Relaxed surfaces of RhRu3 (P63/mmc)

Miller indices refer to the conventional cell with roughly a = 2.7 Å, c = 17.3 Å. A slab's termination, or an adsorbate's site, needn't be the most stable one. Unless it was free, the lattice is the bulk crystal's, which may come from another functional.

A (0001) slab (2 Rh and 6 Ru atoms), relaxed in PBEsol with the first 4 atoms held:
8
Lattice="2.6761 0 0 -1.3381 2.3176 0 0 0 29.4857" pbc="T T F"
Ru 1.338 0.773 11.415
Rh 0 0 13.634
Ru 0 1.545 15.852
Ru 1.338 0.773 17.955
Ru 1.338 0.773 7.253
Ru 0 1.545 9.297
Ru 0 1.545 20.071
Rh 0 0 22.223
